Relaxed structures: R-3m MoB2(10-11) on P42/mnm RuO2(100)

2 cells of MoB2(10-11) on 3 of RuO2(100), with [1-210] along [001]; the film is strained by +3.4% and −4.5% in the plane and +0.5% along its normal. The learned potential PET-MAD placed the film on the substrate, for up to three pairs of terminations. DFT then relaxed up to 6 Å on each side of the interface, with the rest of the substrate held and the rest of the film rigid, and the same atoms of each slab alone.

The interface (40 B, 20 Mo, 36 O and 18 Ru atoms), relaxed in r2SCAN+rVV10:
114
Lattice="3.1103 0 0 0 13.4057 0 0 0 40.32" pbc="T T F"
O 3.109 1.589 7.012
O 3.109 6.058 7.012
O 3.109 10.526 7.012
Ru 1.554 2.157 7.94
Ru 1.554 6.625 7.94
Ru 1.554 11.094 7.94
O 0.001 3.132 8.785
O 0.001 7.601 8.785
O 0.001 12.069 8.785
O 1.555 0.871 9.312
O 1.555 5.34 9.312
O 1.555 9.808 9.312
Ru 0 0.006 10.181
Ru 0 4.475 10.181
Ru 0 8.943 10.181
O 1.556 3.604 11.05
O 1.556 8.073 11.05
O 1.556 12.541 11.05
O 0.001 1.369 11.56
O 0.001 5.838 11.56
O 0.001 10.306 11.56
Ru 1.555 2.234 12.424
Ru 1.555 6.703 12.424
Ru 1.555 11.171 12.424
O 0 3.104 13.293
O 0 7.572 13.293
O 0 12.041 13.293
O 1.555 0.869 13.789
O 1.555 5.338 13.789
O 1.555 9.806 13.789
Ru 0 4.501 14.643
Ru 0 8.91 14.661
Ru 0 13.391 14.666
O 1.555 3.646 15.476
O 1.555 8.011 15.507
O 1.556 12.505 15.528
O 0.001 1.409 15.974
O 0.001 5.797 16.119
O 0.001 10.232 16.064
Ru 1.556 2.321 16.808
Ru 1.556 6.736 16.937
Ru 1.556 11.124 16.909
O 0.001 3.191 17.668
O 0.001 7.663 17.693
O 0.001 12.048 17.655
O 1.556 0.972 18.18
O 1.556 9.903 18.419
O 1.557 5.461 18.754
Ru 0.002 0.1 18.924
Ru 0.002 8.956 19.231
Ru 0.002 4.301 19.26
O 1.557 7.754 19.83
O 1.557 12.429 19.752
O 1.557 2.805 20.011
Mo 1.557 5.901 20.948
B 1.557 3.679 21.132
B 0.002 10.318 21.076
Mo 0.002 12.477 21.181
Mo 1.557 8.748 21.525
Mo 0.002 2.062 21.553
B 0.002 4.305 21.733
B 1.557 10.882 21.904
B 1.557 0.524 22.132
B 0.002 7.18 22.148
B 0.002 0.407 23.005
B 1.557 7.081 23.008
B 0.002 3.358 23.471
B 1.558 10.086 23.543
Mo 0.002 5.527 23.698
Mo 1.557 12.222 23.753
Mo 1.558 1.762 24.099
Mo 0.003 8.452 24.098
B 1.557 3.903 24.381
B 0.002 10.608 24.421
B 0.002 0.177 24.772
B 1.557 6.86 24.765
B 0.002 6.807 25.646
B 1.558 0.121 25.655
B 1.559 3.075 26.047
B 0.004 9.778 26.047
Mo 1.556 5.223 26.328
Mo 0.001 11.926 26.328
Mo 0.004 1.465 26.713
Mo 1.559 8.168 26.713
B 0.003 3.614 26.993
B 1.558 10.317 26.993
B 0.002 6.568 27.383
B 1.557 13.271 27.383
B 1.556 6.511 28.253
B 0.001 13.214 28.253
B 0.002 2.771 28.633
B 1.557 9.474 28.633
Mo 0.002 4.917 28.939
Mo 1.557 11.62 28.939
Mo 1.558 1.166 29.277
Mo 0.003 7.869 29.277
B 1.557 3.301 29.556
B 0.002 10.004 29.556
B 1.556 6.285 29.986
B 0.001 12.988 29.986
B 0.001 6.223 30.871
B 1.556 12.926 30.871
B 1.555 2.468 31.312
B 0 9.171 31.312
Mo 1.557 4.662 31.517
Mo 0.002 11.365 31.517
Mo 0.002 0.861 31.807
B 0 3.065 31.808
Mo 1.557 7.564 31.807
B 1.555 9.768 31.808
B 0.002 6.051 32.827
B 1.557 12.754 32.827
B 1.559 5.981 33.305
B 0.004 12.684 33.305

The strained slab of R-3m MoB2(10-11) alone (40 B and 20 Mo atoms), relaxed in r2SCAN+rVV10:
60
Lattice="3.1103 0 0 0 13.4057 0 0 0 25.6" pbc="T T F"
B 1.562 3.663 6.721
B 0.007 10.366 6.721
Mo 1.562 5.822 6.813
Mo 0.007 12.525 6.813
Mo 0.006 2.12 7.183
B 0.007 4.282 7.224
Mo 1.562 8.822 7.183
B 1.562 10.985 7.224
B 1.562 0.521 7.613
B 0.007 7.224 7.613
B 0.007 0.401 8.564
B 1.562 7.104 8.564
B 0.007 3.384 9.015
B 1.562 10.087 9.015
Mo 0.006 5.536 9.271
Mo 1.562 12.239 9.271
Mo 1.562 1.779 9.642
Mo 0.007 8.482 9.642
B 1.562 3.917 9.951
B 0.006 10.619 9.951
B 0.006 0.196 10.318
B 1.562 6.899 10.319
B 1.562 0.115 11.188
B 0.006 6.818 11.188
B 1.563 3.084 11.598
B 0.008 9.787 11.598
Mo 1.56 5.232 11.879
Mo 0.005 11.935 11.879
Mo 0.008 1.474 12.264
Mo 1.563 8.177 12.264
B 0.007 3.623 12.544
B 1.562 10.326 12.544
B 0.006 6.577 12.934
B 1.561 13.28 12.934
B 1.56 6.52 13.804
B 0.005 13.223 13.804
B 0.006 2.78 14.184
B 1.562 9.483 14.184
Mo 0.006 4.926 14.49
Mo 1.561 11.629 14.49
Mo 1.562 1.175 14.828
Mo 0.007 7.878 14.828
B 1.561 3.31 15.107
B 0.006 10.013 15.107
B 1.56 6.293 15.537
B 0.005 12.996 15.537
B 0.005 6.232 16.422
B 1.56 12.934 16.422
B 1.559 2.476 16.863
B 0.004 9.179 16.863
Mo 1.561 4.671 17.068
Mo 0.006 11.374 17.068
Mo 0.006 0.87 17.358
B 0.004 3.074 17.359
Mo 1.561 7.572 17.358
B 1.559 9.777 17.359
B 0.006 6.059 18.378
B 1.561 12.762 18.378
B 1.563 5.99 18.856
B 0.008 12.693 18.856

The interface (40 B, 20 Mo, 36 O and 18 Ru atoms), relaxed in r2SCAN+rVV10:
114
Lattice="3.1103 0 0 0 13.4057 0 0 0 40.32" pbc="T T F"
O 3.109 1.589 7.262
O 3.109 6.058 7.262
O 3.109 10.526 7.262
Ru 1.554 2.157 8.191
Ru 1.554 6.625 8.191
Ru 1.554 11.094 8.191
O 0.001 3.132 9.036
O 0.001 7.601 9.036
O 0.001 12.069 9.036
O 1.555 0.871 9.563
O 1.555 5.34 9.563
O 1.555 9.808 9.563
Ru 0 0.006 10.432
Ru 0 4.475 10.432
Ru 0 8.943 10.432
O 1.556 3.604 11.3
O 1.556 8.073 11.3
O 1.556 12.541 11.3
O 0.001 1.369 11.811
O 0.001 5.838 11.811
O 0.001 10.306 11.811
Ru 1.555 2.234 12.675
Ru 1.555 6.703 12.675
Ru 1.555 11.171 12.675
O 0 3.104 13.544
O 0 7.572 13.544
O 0 12.041 13.544
O 1.555 0.869 14.04
O 1.555 5.338 14.04
O 1.555 9.806 14.04
Ru 0.003 4.465 14.9
Ru 0.002 8.951 14.887
Ru 0.003 13.395 14.926
O 1.559 8.086 15.719
O 1.56 3.602 15.765
O 1.56 12.505 15.787
O 0.01 1.363 16.299
O 0.011 5.851 16.253
O 0.008 10.255 16.323
Ru 1.567 2.28 17.138
Ru 1.568 6.784 17.054
Ru 1.565 11.139 17.182
O 0.014 7.632 17.929
O 0.011 12.076 17.935
O 0.013 3.167 17.985
O 1.576 0.974 18.595
O 1.582 5.462 18.66
O 1.571 9.865 18.696
Ru 0.025 0 19.337
Ru 0.019 8.908 19.433
Ru 0.029 4.397 19.532
B 1.573 6.087 19.918
O 1.575 7.453 20.126
O 1.582 12.105 20.203
O 1.586 3.289 20.32
B 1.586 13.318 20.966
B 1.591 2.572 21.591
B 0.037 9.27 21.637
Mo 1.593 4.731 21.818
Mo 0.036 11.403 21.76
Mo 0.036 0.955 22.212
Mo 1.593 7.659 22.281
B 1.591 9.831 22.441
B 0.038 3.122 22.519
B 0.039 6.092 22.772
B 1.593 12.774 22.785
B 1.595 6.009 23.711
B 0.038 12.676 23.677
B 0.039 2.286 24.139
B 1.595 8.973 24.104
Mo 0.04 4.429 24.416
Mo 1.594 11.12 24.395
Mo 1.594 0.656 24.737
Mo 0.04 7.367 24.752
B 1.595 2.81 25.062
B 0.04 9.512 25.055
B 1.595 5.789 25.447
B 0.039 12.485 25.431
B 0.039 5.725 26.318
B 1.595 12.428 26.318
B 1.596 1.979 26.708
B 0.041 8.681 26.708
Mo 1.594 4.127 26.988
Mo 0.038 10.83 26.988
Mo 0.041 0.368 27.374
Mo 1.596 7.071 27.374
B 0.041 2.518 27.654
B 1.596 9.22 27.654
B 0.04 5.471 28.044
B 1.595 12.174 28.044
B 1.594 5.416 28.91
B 0.039 12.119 28.91
B 0.04 1.675 29.305
B 1.595 8.378 29.305
Mo 0.039 3.814 29.592
Mo 1.594 10.517 29.592
Mo 1.596 0.068 29.945
Mo 0.041 6.77 29.945
B 1.594 2.208 30.245
B 0.039 8.911 30.245
B 1.594 5.18 30.629
B 0.039 11.883 30.629
B 0.039 5.103 31.478
B 1.594 11.806 31.478
B 1.594 1.343 32.038
B 0.039 8.046 32.038
Mo 1.595 3.549 32.185
Mo 0.04 10.252 32.185
B 0.039 1.912 32.514
Mo 1.594 6.397 32.491
B 1.594 8.615 32.514
Mo 0.039 13.1 32.491
B 0.037 4.944 33.178
B 1.592 11.647 33.178

The strained slab of R-3m MoB2(10-11) alone (40 B and 20 Mo atoms), relaxed in r2SCAN+rVV10:
60
Lattice="3.1103 0 0 0 13.4057 0 0 0 25.6" pbc="T T F"
B 0.16 6.346 6.776
B 1.715 13.049 6.776
B 1.715 2.682 7.438
B 0.16 9.384 7.438
Mo 1.715 4.874 7.454
Mo 0.16 11.577 7.454
Mo 0.16 1.035 7.759
Mo 1.715 7.737 7.759
B 0.16 3.237 8
B 1.715 9.94 8
B 0.16 6.18 8.484
B 1.715 12.883 8.484
B 1.715 6.095 9.32
B 0.16 12.798 9.32
B 0.16 2.375 9.732
B 1.715 9.078 9.732
Mo 0.16 4.516 10.029
Mo 1.715 11.219 10.029
Mo 1.715 0.767 10.367
Mo 0.16 7.47 10.367
B 1.715 2.91 10.671
B 0.16 9.613 10.671
B 1.715 5.886 11.063
B 0.16 12.588 11.063
B 0.16 5.823 11.937
B 1.715 12.526 11.937
B 1.717 2.077 12.327
B 0.162 8.779 12.327
Mo 1.714 4.225 12.608
Mo 0.159 10.928 12.608
Mo 0.162 0.466 12.993
Mo 1.717 7.169 12.993
B 0.161 2.616 13.273
B 1.716 9.318 13.273
B 0.16 5.569 13.663
B 1.715 12.272 13.663
B 1.714 5.514 14.529
B 0.159 12.217 14.529
B 0.16 1.773 14.924
B 1.715 8.476 14.924
Mo 0.159 3.912 15.211
Mo 1.714 10.615 15.211
Mo 1.716 0.166 15.564
Mo 0.161 6.868 15.564
B 1.714 2.307 15.864
B 0.159 9.009 15.864
B 1.714 5.278 16.248
B 0.159 11.981 16.248
B 0.159 5.201 17.097
B 1.714 11.904 17.097
B 1.714 1.441 17.657
B 0.159 8.144 17.657
Mo 1.715 3.647 17.804
Mo 0.16 10.35 17.804
B 0.159 2.01 18.133
Mo 1.714 6.495 18.11
B 1.714 8.713 18.133
Mo 0.159 13.198 18.11
B 0.157 5.042 18.797
B 1.712 11.745 18.797

The interface (40 B, 20 Mo, 36 O and 18 Ru atoms), relaxed in r2SCAN+rVV10:
114
Lattice="3.1103 0 0 0 13.4057 0 0 0 40.32" pbc="T T F"
O 3.109 1.589 7.369
O 3.109 6.058 7.369
O 3.109 10.526 7.369
Ru 1.554 2.157 8.297
Ru 1.554 6.625 8.297
Ru 1.554 11.094 8.297
O 0.001 3.132 9.142
O 0.001 7.601 9.142
O 0.001 12.069 9.142
O 1.555 0.871 9.669
O 1.555 5.34 9.669
O 1.555 9.808 9.669
Ru 0 0.006 10.538
Ru 0 4.475 10.538
Ru 0 8.943 10.538
O 1.556 3.604 11.406
O 1.556 8.073 11.406
O 1.556 12.541 11.406
O 0.001 1.369 11.917
O 0.001 5.838 11.917
O 0.001 10.306 11.917
Ru 1.555 2.234 12.781
Ru 1.555 6.703 12.781
Ru 1.555 11.171 12.781
O 0 3.104 13.65
O 0 7.572 13.65
O 0 12.041 13.65
O 1.555 0.869 14.146
O 1.555 5.338 14.146
O 1.555 9.806 14.146
Ru 3.099 4.471 15.023
Ru 0.011 8.962 15.008
Ru 0.002 13.362 15.006
O 1.529 3.556 15.827
O 1.566 8.121 15.871
O 1.571 12.473 15.862
O 3.095 1.248 16.413
O 3.077 5.901 16.38
O 0.066 10.274 16.464
Ru 1.528 2.165 17.196
Ru 1.515 6.832 17.248
Ru 1.643 11.207 17.284
O 3.036 3.183 17.804
O 0.101 12.118 18.102
O 3.1 7.676 18.172
O 1.379 5.518 18.641
O 1.678 0.926 18.769
Ru 2.894 4.484 19.189
O 1.76 9.914 19.185
Ru 0.155 0.004 19.566
O 1.304 3.283 19.646
Ru 0.233 8.595 19.918
B 1.499 10.784 20.255
O 1.737 12.139 20.275
O 1.848 7.354 20.685
B 0.613 3.483 20.831
B 0.385 10.249 21.496
B 2.122 3.548 21.655
B 1.941 6.55 21.955
B 0.38 13.316 22.077
Mo 1.945 8.688 22.268
Mo 0.435 1.984 22.41
Mo 1.945 11.617 22.529
Mo 0.5 4.909 22.639
B 1.962 0.366 22.904
B 0.396 7.057 22.938
B 0.401 10.061 23.252
B 2.02 3.354 23.38
B 0.454 3.301 24.229
B 1.968 10.009 24.162
B 0.424 6.264 24.582
B 1.981 12.947 24.57
Mo 0.409 8.415 24.843
Mo 1.998 1.685 24.892
Mo 0.422 11.34 25.211
Mo 1.987 4.653 25.256
B 0.433 0.079 25.513
B 1.974 6.799 25.516
B 0.434 3.058 25.933
B 1.976 9.76 25.902
B 1.982 2.999 26.788
B 0.427 9.701 26.788
B 1.984 5.955 27.178
B 0.429 12.658 27.178
Mo 0.426 1.401 27.459
Mo 1.981 8.104 27.459
Mo 0.429 4.345 27.844
Mo 1.984 11.048 27.844
B 0.428 6.494 28.124
B 1.983 13.197 28.124
B 1.982 2.751 28.523
B 0.427 9.454 28.523
B 0.427 2.689 29.397
B 1.982 9.392 29.397
B 0.428 5.647 29.765
B 1.983 12.35 29.765
Mo 1.983 1.085 30.064
Mo 0.427 7.788 30.064
Mo 1.984 4.037 30.436
Mo 0.429 10.74 30.436
B 1.982 6.199 30.686
B 0.427 12.902 30.686
B 0.427 2.453 31.122
B 1.982 9.156 31.122
B 1.983 2.344 32.119
B 0.428 9.047 32.119
B 1.982 5.317 32.512
B 0.427 12.02 32.512
Mo 0.428 0.785 32.554
Mo 1.983 7.488 32.554
Mo 0.426 3.745 32.879
Mo 1.981 10.448 32.879
B 0.428 5.928 32.978
B 1.983 12.631 32.978

The strained slab of R-3m MoB2(10-11) alone (40 B and 20 Mo atoms), relaxed in r2SCAN+rVV10:
60
Lattice="3.1103 0 0 0 13.4057 0 0 0 25.6" pbc="T T F"
B 0.439 3.628 6.747
B 1.994 10.331 6.747
B 1.994 3.547 7.243
B 0.439 10.25 7.243
Mo 0.439 2.029 8.242
B 1.994 6.54 8.224
Mo 1.994 8.732 8.242
B 0.439 13.243 8.225
Mo 0.44 4.95 8.5
Mo 1.995 11.653 8.5
B 1.994 0.439 8.714
B 0.439 7.142 8.714
B 1.994 3.381 9.146
B 0.439 10.084 9.146
B 0.44 3.311 10.041
B 1.995 10.014 10.041
B 0.44 6.286 10.513
B 1.995 12.989 10.513
Mo 1.995 1.722 10.752
Mo 0.439 8.425 10.752
Mo 1.995 4.669 11.103
Mo 0.44 11.372 11.103
B 0.439 0.12 11.408
B 1.994 6.823 11.408
B 0.439 3.087 11.786
B 1.994 9.79 11.786
B 1.994 3.029 12.667
B 0.439 9.732 12.667
B 1.996 5.985 13.056
B 0.441 12.688 13.056
Mo 0.438 1.431 13.337
Mo 1.993 8.134 13.337
Mo 0.441 4.375 13.723
Mo 1.996 11.078 13.723
B 0.44 6.524 14.002
B 1.995 13.227 14.002
B 1.994 2.781 14.401
B 0.439 9.484 14.401
B 0.439 2.719 15.275
B 1.994 9.422 15.275
B 0.44 5.677 15.643
B 1.995 12.38 15.643
Mo 1.995 1.115 15.942
Mo 0.44 7.818 15.942
Mo 1.996 4.067 16.314
Mo 0.441 10.77 16.314
B 1.994 6.229 16.564
B 0.439 12.932 16.564
B 0.439 2.483 17
B 1.994 9.186 17
B 1.995 2.374 17.997
B 0.44 9.077 17.997
Mo 0.44 0.815 18.432
B 1.994 5.347 18.39
Mo 1.995 7.518 18.432
B 0.439 12.05 18.39
Mo 0.438 3.775 18.757
Mo 1.994 10.478 18.757
B 0.44 5.959 18.856
B 1.995 12.661 18.856
